Relaxed surfaces of ScIrO4 (P21/c)

Miller indices refer to the conventional cell with roughly a = 7.5 Å, b = 5.2 Å, c = 7.3 Å, beta = 100.6°. A slab's termination, or an adsorbate's site, needn't be the most stable one. Unless it was free, the lattice is the bulk crystal's, which may come from another functional.

A (100) slab (4 Ir, 16 O and 4 Sc atoms), relaxed in r2SCAN with the first 10 atoms held:
24
Lattice="5.1489 0 0 0 7.178 0 0 0 20.7681" pbc="T T F"
O 2.878 1.243 6.233
O 4.848 4.824 6.238
O 0.298 0.521 6.828
O 2.278 4.11 6.826
Sc 1.33 2.342 6.963
Sc 1.24 5.928 6.966
Ir 3.821 0.973 7.817
O 4.647 2.743 7.838
Ir 3.901 4.562 7.822
O 3.077 6.334 7.835
O 2.119 1.653 8.713
O 0.453 5.244 8.716
O 4.692 0.627 9.552
O 3.027 4.218 9.555
Ir 1.245 1.309 10.446
O 0.5 3.128 10.431
O 2.071 6.716 10.432
Ir 1.325 4.899 10.451
Sc 3.813 3.53 11.305
Sc 3.907 7.121 11.302
O 2.867 1.762 11.439
O 4.848 5.35 11.441
O 0.299 1.046 12.031
O 2.267 4.63 12.035

A (100) slab with OH added as an adsorbate (1 H, 4 Ir, 17 O and 4 Sc atoms, net moment 1 μB), relaxed in r2SCAN with the first 12 atoms held:
26
Lattice="5.1489 0 0 0 7.178 0 0 0 20.7681" pbc="T T F"
O 2.876 1.237 6.236
O 4.847 4.826 6.236
O 0.296 0.518 6.828
O 2.279 4.107 6.828
Sc 1.331 2.338 6.965
Sc 1.243 5.927 6.965
Ir 3.82 0.971 7.82
O 4.645 2.742 7.836
Ir 3.903 4.56 7.82
O 3.078 6.331 7.836
O 2.118 1.653 8.715
O 0.455 5.242 8.715
O 4.674 0.651 9.508
O 3.025 4.216 9.559
O 0.496 3.12 10.323
Ir 1.189 1.283 10.418
Ir 1.322 4.887 10.445
O 2.017 6.701 10.527
O 2.815 1.775 11.3
Sc 3.867 3.475 11.318
O 4.853 5.338 11.39
Sc 3.75 7.065 11.793
O 0.216 1.167 11.982
O 2.247 4.504 12.004
O 3.174 6.904 13.562
H 2.449 6.69 14.147

A (100) slab (4 Ir, 16 O and 4 Sc atoms), relaxed in r2SCAN with the first 12 atoms held:
24
Lattice="5.1489 0 0 0 7.178 0 0 0 20.7681" pbc="T T F"
O 2.876 1.237 6.236
O 4.847 4.826 6.236
O 0.296 0.518 6.828
O 2.279 4.107 6.828
Sc 1.331 2.338 6.965
Sc 1.243 5.927 6.965
Ir 3.82 0.971 7.82
O 4.645 2.742 7.836
Ir 3.903 4.56 7.82
O 3.078 6.331 7.836
O 2.118 1.653 8.715
O 0.455 5.242 8.715
O 4.693 0.627 9.554
O 3.029 4.216 9.553
Ir 1.245 1.31 10.449
O 0.503 3.128 10.436
Ir 1.327 4.899 10.449
O 2.069 6.716 10.431
Sc 3.814 3.532 11.303
Sc 3.904 7.119 11.303
O 2.869 1.762 11.44
O 4.851 5.351 11.439
O 0.301 1.04 12.032
O 2.272 4.635 12.032

A (100) slab (8 Ir, 32 O and 8 Sc atoms), relaxed in r2SCAN:
48
Lattice="5.1489 0 0 0 7.178 0 0 0 28.0224" pbc="T T F"
O 2.843 1.204 7.506
O 4.879 4.794 7.506
O 0.277 0.507 8.129
Sc 1.313 2.343 8.147
O 2.298 4.096 8.128
Sc 1.262 5.933 8.147
Ir 3.808 0.967 9.121
O 4.641 2.734 9.107
Ir 3.915 4.556 9.121
O 3.082 6.323 9.108
O 2.095 1.665 9.934
O 0.48 5.254 9.934
O 4.677 0.638 10.845
O 3.046 4.227 10.845
Ir 1.243 1.323 11.629
Ir 1.332 4.912 11.629
O 0.514 3.135 11.671
O 2.061 6.724 11.671
O 2.865 1.814 12.569
O 4.858 5.403 12.569
Sc 3.899 3.528 12.825
Sc 3.824 7.117 12.825
O 0.344 1.045 13.335
O 2.23 4.634 13.335
O 4.805 3.516 14.687
O 2.918 7.104 14.687
Sc 1.249 1.032 15.198
Sc 1.325 4.622 15.198
O 2.284 2.746 15.454
O 0.291 6.335 15.454
O 4.635 1.426 16.351
Ir 3.906 3.238 16.393
O 3.088 5.015 16.351
Ir 3.817 6.827 16.393
O 2.103 0.333 17.178
O 0.472 3.923 17.178
O 3.054 2.895 18.089
O 4.669 6.484 18.089
Ir 1.234 0.005 18.901
O 0.507 1.827 18.914
Ir 1.34 3.594 18.901
O 2.067 5.416 18.915
O 2.851 0.464 19.894
Sc 3.836 2.217 19.876
O 4.872 4.053 19.894
Sc 3.887 5.806 19.876
O 2.305 3.355 20.516
O 0.269 6.945 20.516

A (012) slab (16 Ir, 64 O and 16 Sc atoms, net moment 2 μB), relaxed in r2SCAN:
96
Lattice="7.3714 0 0 1.2744 12.4878 0 0 0 26.4483" pbc="T T F"
O 4.955 1.492 7.538
O 5.898 4.464 7.944
O 1.974 7.734 7.909
O 7.579 11.598 7.946
O 3.351 5.54 8.156
O 3.089 10.285 8.2
O 0.574 1.626 8.495
Ir 5.071 6.014 8.524
Ir 6 12.397 8.514
O 6.909 6.829 8.744
O 4.586 7.996 8.714
Sc 2.091 12.015 8.722
Sc 6.083 2.641 8.802
O 2.864 0.448 8.868
Sc 1.411 5.991 9
Sc 6.597 8.817 9.146
Ir 2.843 8.751 9.177
Ir 2.219 2.307 9.267
O 1.303 4.038 9.517
O 5.642 10.672 9.471
O 3.907 3.082 9.69
O 1.07 9.449 9.756
O 5.483 0.869 9.926
O 2.531 7.094 10.296
O 4.949 5.761 10.406
O 1.992 11.944 10.668
O 6.282 3.365 10.759
O 3.425 9.652 10.876
O 6.039 8.59 11.034
O 1.805 2.067 11.109
Ir 4.541 4.061 11.33
O 7.855 5.934 11.439
Ir 5.153 10.322 11.365
Sc 0.702 3.885 11.587
O 4.578 12.21 11.643
Sc 1.359 10.179 11.668
O 2.793 4.754 11.83
O 6.91 11.068 11.919
Sc 5.336 0.605 11.968
Sc 6.036 6.79 11.984
Ir 1.581 0.415 12.154
Ir 2.227 6.634 12.163
O 4.286 2.45 12.385
O 1.351 8.333 12.518
O 7.174 1.211 12.602
O 3.946 7.318 12.659
O 5.411 4.976 12.832
O 2.478 11.287 13.176
O 4.898 9.946 13.281
O 0.658 3.77 13.616
O 2.124 1.424 13.779
O 6.292 7.525 13.837
O 4.714 0.401 13.926
O 1.796 6.3 14.047
Ir 3.854 2.12 14.29
Ir 4.506 8.312 14.295
Sc 7.429 1.953 14.46
Sc 8.107 8.155 14.495
O 7.826 10.17 14.53
O 3.297 3.992 14.634
O 2.772 9.017 14.773
Sc 5.996 11.058 14.764
Sc 5.401 4.84 14.865
O 5.614 2.807 15.056
Ir 1.551 4.69 15.116
Ir 2.215 10.907 15.081
O 4.305 6.669 15.338
O 0.05 0.158 15.417
O 3.939 11.569 15.59
O 7.188 5.4 15.685
O 5.357 9.278 15.769
O 1.143 3.002 16.039
O 3.581 1.623 16.164
O 7.984 7.879 16.532
O 6.308 11.739 16.708
O 2.186 5.657 16.765
O 4.807 4.715 16.946
O 1.762 10.542 16.961
Ir 3.882 6.438 17.178
Sc 8.15 12.415 17.3
Ir 4.535 12.471 17.278
Sc 4.709 2.744 17.418
Sc 7.379 6.104 17.646
O 3.229 8.286 17.58
O 1.513 0.738 17.744
O 6.572 1.903 17.716
Sc 5.308 9.226 17.717
Ir 1.038 2.726 17.921
Ir 1.394 8.845 17.934
O 5.536 7.136 17.956
O 2.761 3.192 18.27
O 4.283 10.927 18.254
O 4.134 0.995 18.541
O 7.581 4.276 18.499
O 7.192 9.638 18.503
O 1.137 7.274 18.91

A (001) slab (8 Ir, 32 O and 8 Sc atoms), relaxed in r2SCAN:
48
Lattice="5.1489 0 0 0 7.3714 0 0 0 28.2035" pbc="T T F"
O 0.506 3.098 7.529
O 2.394 6.585 7.692
O 4.785 0.205 8.312
Sc 3.994 2.076 8.256
O 3.038 4.021 8.386
Ir 3.851 5.827 8.475
O 2.21 1.667 9.139
Ir 1.314 3.441 9.151
O 0.427 5.221 9.171
Sc 1.283 7.236 9.451
O 4.863 2.576 9.943
O 3.016 6.103 10.206
O 2.043 3.69 10.978
O 0.313 7.25 11.242
Sc 3.81 2.638 11.657
O 2.948 0.806 11.912
O 4.694 4.693 11.926
Ir 3.844 6.427 11.933
Ir 1.261 4.104 12.735
O 0.369 2.354 12.78
O 2.11 5.823 12.756
Sc 1.25 0.521 13.04
O 2.874 3.275 13.417
O 4.637 6.805 13.68
O 0.512 4.39 14.523
O 2.276 0.549 14.786
Sc 3.9 3.302 15.163
O 4.781 1.469 15.422
O 3.04 5.372 15.447
Ir 3.889 7.091 15.468
O 2.202 3.017 16.292
Ir 1.305 4.768 16.27
O 0.456 6.502 16.277
Sc 1.34 1.185 16.546
O 4.837 3.945 16.961
O 3.106 0.134 17.225
O 2.133 5.092 17.997
O 0.287 1.248 18.26
Sc 3.867 3.96 18.752
O 4.723 5.974 19.032
Ir 3.836 0.383 19.052
O 2.94 2.158 19.064
Ir 1.298 5.368 19.728
O 2.112 7.174 19.817
Sc 1.156 1.748 19.947
O 0.365 3.619 19.891
O 2.755 4.611 20.511
O 4.644 0.726 20.674

A (21-1) slab (16 Ir, 64 O and 16 Sc atoms), relaxed in r2SCAN:
96
Lattice="8.8338 0 0 1.7681 10.51 0 0 0 27.3215" pbc="T T F"
O 7.874 3.569 7.121
O 4.579 7.721 7.597
O 6.618 5.951 7.962
Ir 7.493 4.426 8.534
Ir 6.13 7.694 8.598
O 1.57 8.907 8.698
Sc 3.519 9.141 8.692
O 7.995 8.052 8.826
O 5.621 9.522 8.973
O 6.543 0.317 9.213
O 1.598 0.517 9.396
O 3.692 2.349 9.396
O 2.125 4.406 9.425
Sc 1.529 2.506 9.547
O 8.345 2.885 9.51
Sc 4.629 0.632 9.92
Ir 8.999 9.238 9.921
O 6.165 4.351 10.045
O 8.375 5.547 9.977
Ir 1.416 6.005 10.232
Sc 4.133 4.082 10.252
O 3.37 6.217 10.386
O 5.991 7.169 10.405
O 3.582 8.835 10.733
O 9.765 7.755 10.968
O 10.092 10.475 11.083
Sc 7.581 2.012 11.194
O 7.475 9.482 11.216
Ir 1.39 0.132 11.364
O 5.599 1.715 11.456
O 3.286 0.549 11.625
O 0.963 2.095 11.553
Sc 7.068 5.492 11.627
Ir 4.414 7.323 11.58
O 3.48 3.392 12.048
O 1.147 5.367 12.029
O 7.585 3.689 12.396
O 5.145 5.658 12.359
O 7.799 7.105 12.669
O 5.384 8.535 12.794
Ir 4.248 1.732 12.858
Sc 1.61 3.532 12.913
O 3.069 7.411 12.976
Ir 7.262 8.945 13.045
Sc 9.893 7.187 13.117
O 2.968 10.221 13.256
O 9.185 9.176 13.373
O 7.708 1.402 13.569
O 5.016 0.21 13.754
O 5.307 2.946 13.95
O 2.691 1.902 14.066
Sc 4.599 4.935 14.206
Ir 7.23 3.177 14.278
O 2.589 4.711 14.347
Sc 4.048 8.59 14.409
O 9.108 3.587 14.529
Ir 10.244 10.391 14.465
O 6.693 5.018 14.654
O 6.906 8.433 14.926
O 9.347 6.464 14.964
O 4.51 6.755 15.294
O 2.178 8.731 15.274
O 0.604 1.063 15.697
Ir 1.243 4.799 15.742
Sc 7.423 6.63 15.696
O 4.695 10.027 15.77
O 8.893 10.407 15.866
Ir 2.5 1.48 15.958
O 7.017 2.64 16.106
Sc 6.91 10.11 16.128
O 4.4 1.647 16.24
O 4.727 4.367 16.354
O 2.076 3.287 16.59
O 8.5 4.953 16.917
O 2.288 5.905 16.937
Ir 4.242 6.117 17.091
Sc 1.526 8.04 17.07
O 6.116 6.575 17.347
O 8.326 7.771 17.278
Sc 8.095 0.98 17.402
Ir 5.493 2.884 17.401
O 6.147 9.237 17.813
Sc 4.129 9.616 17.775
O 2.292 1.096 17.927
O 3.533 7.716 17.897
O 1.965 9.773 17.926
O 6.181 1.295 18.109
O 8.87 2.6 18.349
O 6.497 4.07 18.496
Sc 2.139 2.981 18.63
O 4.088 3.216 18.624
Ir 8.361 4.428 18.725
Ir 7 7.697 18.789
O 7.873 6.171 19.36
O 1.078 4.4 19.727
O 6.623 8.556 20.201

A (11-1) slab (12 Ir, 48 O and 12 Sc atoms), relaxed in r2SCAN:
72
Lattice="8.8338 0 0 -4.0645 8.0205 0 0 0 27.8933" pbc="T T F"
O 0.139 3.743 7.659
O 1.79 0.154 8.063
O -2.023 5.535 8.406
Sc 1.067 1.878 8.665
Ir -1.329 3.781 8.724
O 7.898 1.828 8.884
O 4.486 6.9 9.309
O 2.315 3.211 9.487
Ir -2.566 6.973 9.522
O 5.969 3.395 9.855
O -0.872 7.17 10.233
O -0.42 4.415 10.324
O 5.638 0.115 10.402
Sc 7.567 0.481 10.353
O 0.955 0.724 10.498
Sc 4.133 3.127 10.493
Ir 1.482 4.602 10.702
O 3.336 5.011 10.896
O -2.874 5.797 11.212
O 3.525 1.564 11.526
Ir 0.214 7.751 11.642
Sc -1.854 3.893 11.832
O 7.476 1.911 11.902
O 0.97 6.025 12.016
O 1.263 3.445 12.207
O 3.713 7.387 12.201
Sc 1.639 1.387 12.327
Ir 4.427 5.622 12.407
O 5.011 3.668 12.458
O -1.373 7.539 12.871
O 5.298 0.549 13.106
O -0.986 4.814 13.399
Ir 7.207 0.748 13.48
O 3.068 5.172 13.742
O 0.25 1.034 13.867
Sc 1.11 4.817 13.853
Sc 4.554 2.326 14.042
O 5.414 6.109 14.028
O 2.596 1.971 14.153
Ir -1.543 6.395 14.415
O 6.65 2.329 14.496
O 0.366 6.594 14.788
O 2.972 7.624 15.023
O 0.652 3.475 15.437
Ir 1.237 1.521 15.488
Sc 4.025 5.756 15.568
O 4.401 3.698 15.688
O -2.114 7.777 15.694
O 4.694 1.118 15.879
O -1.813 5.232 15.992
Sc -1.316 3.25 16.063
Ir 1.385 7.412 16.253
O 2.139 5.579 16.369
O -0.296 1.346 16.683
O 2.328 2.132 16.999
Ir 4.182 2.541 17.193
Sc 1.531 4.016 17.401
O 4.709 6.419 17.397
Sc -1.903 6.661 17.542
O 0.026 7.028 17.493
O 6.084 2.728 17.571
O 2.471 7.993 17.662
O -0.305 3.748 18.04
Ir 8.23 0.169 18.373
O 3.349 3.932 18.407
O 1.178 0.243 18.586
O -2.234 5.315 19.011
Ir 6.993 3.362 19.171
Sc 4.597 5.265 19.23
O 7.687 1.607 19.489
O 3.874 6.989 19.832
O 5.525 3.4 20.236

A (121) slab (20 Ir, 80 O and 20 Sc atoms), relaxed in r2SCAN:
120
Lattice="10.6576 0 0 0.264 11.1615 0 0 0 27.027" pbc="T T F"
O 7.231 5.638 7.534
O 1.847 2.21 7.56
O 7.234 8.697 7.619
O 2.064 4.917 7.677
Ir 3.245 3.409 7.886
O 10.419 6.338 7.855
Sc 8.517 7.33 7.899
O 4.494 1.996 7.994
O 4.675 4.594 8.12
O 10.078 8.938 8.136
Ir 6.346 4.878 8.909
Ir 1.237 6.089 8.865
Sc 1.48 1.223 9.27
Sc 7.072 9.587 9.293
O 2.938 2.998 9.744
O 8.089 5.032 9.853
O 2.988 6.029 9.878
O 8.443 7.914 9.874
O 8.845 10.55 9.861
O 3.058 0.313 9.977
O 6.28 0.366 10.038
Sc 4.691 1.585 9.964
Ir 10.156 9.083 9.962
O 0.954 10.349 10.045
O 8.448 2.121 10.127
O 0.603 7.487 10.181
O 3.065 8.76 10.176
O 5.848 3.459 10.288
O 0.703 4.907 10.292
O 5.763 6.077 10.326
Ir 4.296 7.39 10.32
O 0.352 2.205 10.54
Sc 9.588 3.847 10.463
O 5.789 8.7 10.534
Ir 7.886 0.709 11.135
Sc 2.482 4.369 11.277
Sc 7.682 6.551 11.288
Ir 2.544 10.213 11.285
O 9.973 8.901 11.903
O 4.39 2.071 11.996
O 9.459 5.937 12.128
Ir 5.793 3.426 12.241
O 4.359 4.735 12.211
O 9.524 0.581 12.251
Sc 0.476 7.152 12.281
O 4.491 7.492 12.266
O 4.176 10.423 12.323
O 7.094 1.982 12.438
O 9.589 3.31 12.381
O 7.515 10.454 12.379
O 1.686 0.525 12.482
Ir 0.264 1.866 12.492
O 7.169 4.766 12.516
O 2.13 6.002 12.523
Sc 5.821 9.311 12.499
O 1.845 8.941 12.57
O 1.723 3.179 12.743
O 7.143 7.678 12.876
Sc 3.514 0.973 13.52
Ir 3.842 6.175 13.45
Sc 9.189 9.894 13.509
Ir 8.861 4.691 13.579
O 5.56 3.189 14.153
O 0.322 7.687 14.286
Sc 6.882 1.556 14.53
O 0.2 1.926 14.459
O 10.572 4.864 14.506
O 5.533 6.101 14.513
Ir 1.781 9.001 14.537
O 0.359 10.342 14.547
O 5.188 0.413 14.649
O 3.114 7.556 14.648
O 5.609 8.885 14.591
O 8.526 0.444 14.705
Sc 1.569 3.715 14.748
O 8.212 3.375 14.763
O 8.344 6.132 14.818
Ir 6.91 7.441 14.788
O 3.178 10.286 14.778
O 3.243 4.93 14.901
O 8.313 8.796 15.033
O 2.729 1.966 15.126
Ir 10.159 0.654 15.744
Sc 5.02 4.315 15.741
Sc 10.221 6.498 15.752
Ir 4.816 10.158 15.894
O 6.913 2.167 16.495
O 1.692 8.662 16.489
Sc 3.114 7.02 16.566
Ir 8.406 3.477 16.709
O 6.94 4.789 16.703
O 1.342 5.96 16.738
O 6.855 7.407 16.741
O 1.442 3.38 16.848
O 9.637 2.107 16.853
O 4.255 8.746 16.902
O 1.091 0.517 16.984
O 6.422 10.501 16.991
Ir 2.546 1.784 17.067
Sc 8.012 9.282 17.065
O 9.645 10.554 17.052
O 3.858 0.317 17.168
O 4.259 2.953 17.155
O 9.715 4.837 17.151
O 4.614 5.834 17.176
O 9.764 7.869 17.286
Sc 5.631 1.28 17.736
Sc 0.565 9.644 17.759
Ir 6.357 5.989 18.12
Ir 0.808 4.777 18.164
O 2.625 1.929 18.893
O 8.028 6.272 18.908
O 8.208 8.87 19.035
Sc 4.185 3.537 19.13
Ir 9.457 7.458 19.143
O 2.284 4.529 19.174
O 5.468 2.17 19.41
O 10.639 5.95 19.352
O 5.471 5.229 19.495
O 10.855 8.657 19.469

A (210) slab (16 Ir, 64 O and 16 Sc atoms), relaxed in r2SCAN:
96
Lattice="7.178 0 0 -1.3087 12.5964 0 0 0 26.5208" pbc="T T F"
O -0.838 11.064 7.552
O 1.658 1.068 7.857
O 3.22 4.708 7.871
O 4.966 6.887 7.911
O 4.864 1.733 8.156
O 0.062 8.434 8.178
Sc 7.121 0.478 8.518
O 6.401 4.696 8.522
O 1.684 10.785 8.516
Sc 3.37 0.485 8.612
Ir 3.225 6.446 8.57
Ir -0.474 6.659 8.553
O 3.984 11.78 8.718
Sc 4.724 3.523 8.903
O 1.347 5.988 9.002
Ir -0.135 10.158 8.973
Sc 1.146 3.909 9.058
O 2.973 8.246 9.092
Ir 3.43 10.082 9.13
O -0.008 2.249 9.606
O 5.279 9.533 9.629
O 2.821 3.06 9.815
O -0.414 11.87 9.942
O 3.997 5.532 10.21
O 6.408 6.864 10.425
O 3.499 0.592 10.684
O 0.446 9.383 10.69
O 5.045 2.975 11.003
O 3.224 10.267 11.024
O 0.396 4.247 11.083
Ir 6.849 2.434 11.504
Sc 5.716 8.829 11.541
Ir 3.269 2.355 11.553
O 1.815 6.586 11.571
O 6.323 0.576 11.672
Sc 2.008 8.681 11.757
O 1.446 1.728 11.945
O 3.988 7.792 11.851
Ir 0.022 5.926 11.954
Ir 3.603 5.889 12
Sc -0.278 12.195 11.957
Sc 3.307 12.133 12.052
O 2.948 4.035 12.431
O 5.437 5.349 12.535
O 5.755 10.589 12.577
O -0.188 7.736 12.785
O 1.425 11.466 12.816
O 3.944 1.366 13.152
O 6.49 2.747 13.379
O 0.522 5.244 13.716
O 2.133 8.974 13.747
O 3.371 6.12 13.955
O 3.688 11.36 13.996
O 0.308 0.079 14.101
Sc 5.818 4.577 14.479
Ir 5.522 10.821 14.532
O 1.809 2.386 14.587
Sc 2.225 4.516 14.575
Ir 1.924 10.784 14.578
O 5.137 8.919 14.682
Sc -0.061 8.03 14.774
O 4.111 3.538 14.86
Ir 3.585 1.68 15.027
Ir -0.013 1.759 14.979
Sc 3.409 7.881 14.991
O 0.131 10.126 14.963
O 1.551 12.463 15.449
O 5.389 1.138 15.529
O 5.902 6.443 15.507
O -0.243 3.521 15.848
O 1.502 7.326 15.841
O 2.716 9.846 16.107
O 5.127 11.179 16.322
O 2.361 4.84 16.59
O 0.434 1.054 16.718
O 3.265 1.864 16.926
O 3.846 7.177 16.903
Ir 5.695 6.628 17.402
O 6.152 8.465 17.439
Sc 2.109 0.207 17.474
O 0.598 10.724 17.532
Sc 5.708 0.591 17.629
Ir 2.082 6.552 17.558
O 5.141 4.931 17.814
Sc -0.115 3.629 17.92
Sc 3.313 3.636 18.013
O 0.263 5.925 18.015
Ir 2.418 10.052 17.979
Ir 5.897 10.264 17.962
O 2.723 12.013 18.012
O 5.57 2.381 18.377
O 1.883 8.276 18.353
O 4.157 9.819 18.619
O 1.598 3.045 18.674
O 5.9 12.001 18.663
O 2.785 5.646 18.98

A (210) slab (16 Ir, 64 O and 16 Sc atoms), relaxed in r2SCAN:
96
Lattice="7.178 0 0 -1.3087 12.5964 0 0 0 26.5208" pbc="T T F"
O -0.829 11.048 7.552
O 3.542 4.799 7.766
O 1.642 1.071 7.865
O 5.096 7.056 7.99
O 4.89 1.697 8.12
O 0.189 8.442 8.211
Sc 7.101 0.468 8.514
O 6.443 4.71 8.496
Ir 3.367 6.454 8.525
O 1.69 10.787 8.532
Sc 3.369 0.491 8.599
Ir -0.34 6.643 8.566
O 3.989 11.765 8.714
O 1.459 5.914 8.842
Sc 4.814 3.475 8.918
Ir -0.123 10.147 8.973
Sc 1.094 3.823 9.135
O 2.997 8.228 9.09
Ir 3.439 10.07 9.132
O -0.077 2.231 9.609
O 5.292 9.52 9.619
O 2.861 3.061 9.749
O -0.426 11.854 9.942
O 4.026 5.494 10.214
O 6.458 6.866 10.424
O 3.491 0.582 10.664
O 0.452 9.402 10.706
O 5.05 2.967 11.023
O 3.24 10.255 11.028
O 0.378 4.238 11.077
Ir 3.266 2.355 11.529
Ir 6.842 2.417 11.545
O 1.822 6.574 11.534
Sc 5.728 8.837 11.553
O 6.314 0.555 11.698
O 4 7.787 11.835
Sc 2.016 8.669 11.754
O 1.447 1.727 11.936
Ir 0.024 5.935 11.951
Ir 3.61 5.883 11.983
Sc 3.292 12.129 12.046
Sc -0.279 12.191 11.961
O 2.949 4.034 12.414
O 5.436 5.373 12.553
O 5.781 10.577 12.6
O -0.175 7.744 12.791
O 1.419 11.467 12.827
O 3.938 1.363 13.123
O 6.495 2.751 13.409
O 0.527 5.243 13.704
O 2.121 8.966 13.741
O 3.344 6.132 13.932
O 3.689 11.337 13.979
O 0.307 0.079 14.117
Sc 5.833 4.581 14.486
Ir 5.514 10.827 14.549
O 1.809 2.387 14.596
Sc 2.226 4.52 14.571
Ir 1.923 10.775 14.581
O 5.125 8.923 14.696
O 4.119 3.559 14.834
Sc -0.069 8.041 14.777
Ir 3.591 1.696 14.987
Ir -0.011 1.759 15.003
Sc 3.397 7.873 14.979
O 0.124 10.136 14.998
O 5.384 1.146 15.509
O 5.885 6.455 15.504
O 1.568 12.472 15.455
O 1.494 7.308 15.826
O -0.236 3.531 15.868
O 2.666 9.844 16.108
O 5.099 11.216 16.318
O 2.373 4.857 16.59
O 0.394 1.053 16.783
O 3.332 1.883 16.923
O 3.832 7.19 16.913
Sc 2.162 0.292 17.397
Ir 5.685 6.641 17.399
O 6.128 8.482 17.442
Sc 5.619 0.64 17.615
Ir 2.07 6.563 17.56
O 0.487 10.797 17.69
O 5.136 4.946 17.818
Sc -0.113 3.622 17.933
Sc 3.332 3.646 18.018
O 0.256 5.923 18
Ir 2.287 10.068 17.966
Ir 5.757 10.256 18.007
O 2.681 12 18.037
O 1.757 8.268 18.322
O 5.543 2.417 18.413
O 4.028 9.654 18.542
O 1.614 3.043 18.667
O 5.582 11.91 18.766
O 2.776 5.663 18.98

A (11-2) slab (16 Ir, 64 O and 16 Sc atoms), relaxed in r2SCAN:
96
Lattice="8.9916 0 0 -2.05 10.4586 0 0 0 26.6019" pbc="T T F"
O 6.235 2.179 7.4
O 0.059 8.301 7.488
O 2.044 10.421 7.619
O -0.248 3.297 8.403
Sc 4.162 1.918 8.479
O 2.15 2.046 8.53
Ir 6.909 3.419 8.471
O 2.116 4.886 8.472
Ir 1.421 8.973 8.526
O 4.949 3.839 8.59
O 4.495 7.226 8.762
Sc -1.102 7.198 8.946
O 7.144 5.34 9.076
O 6.735 8.824 9.17
Ir 1.334 3.559 9.455
Sc 3.947 5.343 9.502
O 0.888 7.25 9.476
Ir 4.765 8.839 9.621
Sc 0.565 0.225 9.713
O 0.457 9.952 9.848
O 2.88 9.137 9.878
O 7.368 0.285 10.048
O 4.79 1.293 10.245
O 6.958 3.161 10.393
O 0.636 2.093 10.625
O 2.923 3.722 10.551
O 0.401 4.867 10.698
O 2.853 6.448 11.085
O 5.205 5.469 11.159
O -1.071 7.012 11.176
Ir 6.435 1.502 11.305
Sc 7.199 5.043 11.266
Ir 0.955 6.638 11.3
O 5.111 8.258 11.405
Sc 1.768 10.237 11.469
O -1.482 10.22 11.672
O 1.188 8.402 12.074
O 3.717 10.407 12.285
O 2.763 1.315 12.356
Sc 3.48 3.263 12.437
Ir 4.326 6.735 12.383
Ir 0.797 1.55 12.481
O 5.449 2.752 12.51
Sc 7.044 8.411 12.495
O 7.883 1.753 12.648
O 1.3 3.372 13.044
O 7.693 4.481 13.168
O 1.013 6.112 13.208
O 3.691 5.22 13.393
O 6.002 6.851 13.434
O 3.404 7.96 13.557
O 5.812 9.579 13.953
Sc 6.652 2.921 14.106
O -0.745 8.58 14.091
Ir 3.907 9.782 14.12
Ir 0.378 4.597 14.218
Sc 1.224 8.069 14.165
O 1.941 10.017 14.245
O 0.987 0.925 14.317
O 3.516 2.93 14.527
O 6.186 1.112 14.929
Sc 2.936 1.095 15.132
O -0.407 3.074 15.197
Ir 3.749 4.694 15.301
Sc 6.497 6.289 15.336
Ir -1.731 9.83 15.296
O 5.775 4.319 15.426
O -0.501 5.863 15.442
O 1.851 4.884 15.516
O 4.303 6.465 15.903
O 4.068 9.239 15.976
O 1.781 7.61 16.05
O 6.738 8.171 16.208
O -0.086 10.039 16.356
O 8.377 0.588 16.553
O 1.824 2.194 16.724
O 4.246 1.38 16.753
Sc 6.189 0.648 16.888
Ir -0.061 2.492 16.98
O 3.816 4.082 17.125
Sc 0.757 5.989 17.099
Ir 3.37 7.773 17.146
O 6.961 2.507 17.432
O 6.552 5.992 17.525
Sc 5.806 4.134 17.655
O 0.208 4.106 17.839
O -0.245 7.493 18.011
Ir 3.283 2.359 18.075
O 2.589 6.446 18.129
Ir 6.787 7.913 18.13
O 2.555 9.286 18.071
Sc 0.542 9.414 18.122
O 4.953 8.035 18.198
O 2.66 0.911 18.982
O 4.646 3.031 19.113
O -1.531 9.154 19.201

A (110) slab (12 Ir, 48 O and 12 Sc atoms), relaxed in r2SCAN:
72
Lattice="7.178 0 0 -1.3087 8.8959 0 0 0 28.7076" pbc="T T F"
O 1.806 2.981 7.522
O 0.494 0.512 8.131
Sc 0.097 2.665 8.359
O 5.236 1.835 8.767
Sc 3.117 2.533 8.804
O -0.284 4.598 8.832
O 3.091 0.45 9.03
O 0.255 7.176 9.541
Ir 1.249 0.086 9.722
Ir 4.841 0.271 9.864
O 1.231 2.153 9.996
O 4.946 6.137 9.964
O 3.58 3.782 10.305
Ir -0.428 5.592 10.378
O 5.31 8.778 10.517
Ir 3.265 5.713 10.662
O 2.843 7.569 10.823
O 1.415 5.102 10.99
O 6.319 3.918 11.291
O 4.466 1.128 11.516
O 1.784 0.08 11.576
Sc 1.025 3.147 11.837
Sc 4.615 3.143 11.962
O -0.667 6.511 12.125
O 3.894 5.181 12.416
Sc 5.795 8.635 12.609
Sc 2.114 8.617 12.723
O -0.106 1.769 12.91
O 2.718 2.796 12.895
O 4.037 7.869 13.228
O 1.805 6.626 13.394
O 0.342 4.254 13.672
Ir 0.016 6.124 13.939
Ir 3.59 6.148 14.046
O 5.012 3.038 14.05
O -0.221 8.087 14.196
O 3.475 0.722 14.513
Ir -0.336 2.661 14.663
O 5.42 5.77 14.66
Ir 3.238 2.685 14.77
O 2.912 4.555 15.037
O 1.449 2.183 15.316
O 6.395 0.94 15.481
O 0.536 6.013 15.815
O 3.36 7.04 15.799
Sc 1.14 0.192 15.986
Sc 4.637 0.174 16.101
O 6.538 3.627 16.294
O 3.921 2.297 16.585
Sc 5.817 5.665 16.748
Sc 2.229 5.662 16.873
O 1.47 8.728 17.134
O 5.967 7.681 17.194
O 4.113 4.89 17.418
O 1.839 3.707 17.72
O 0.411 1.239 17.887
Ir -0.011 3.096 18.048
O 5.122 0.03 18.192
Ir 3.682 3.217 18.331
O -0.326 5.027 18.405
O 5.486 2.672 18.745
O 2.023 6.656 18.713
Ir 5.591 8.538 18.845
Ir 2.005 8.723 18.988
O 2.998 1.633 19.169
O 0.163 8.359 19.68
O 3.538 4.211 19.877
Sc 0.137 6.276 19.906
O 5.196 6.974 19.943
Sc 3.157 6.144 20.35
O 2.76 8.297 20.579
O 1.448 5.827 21.188
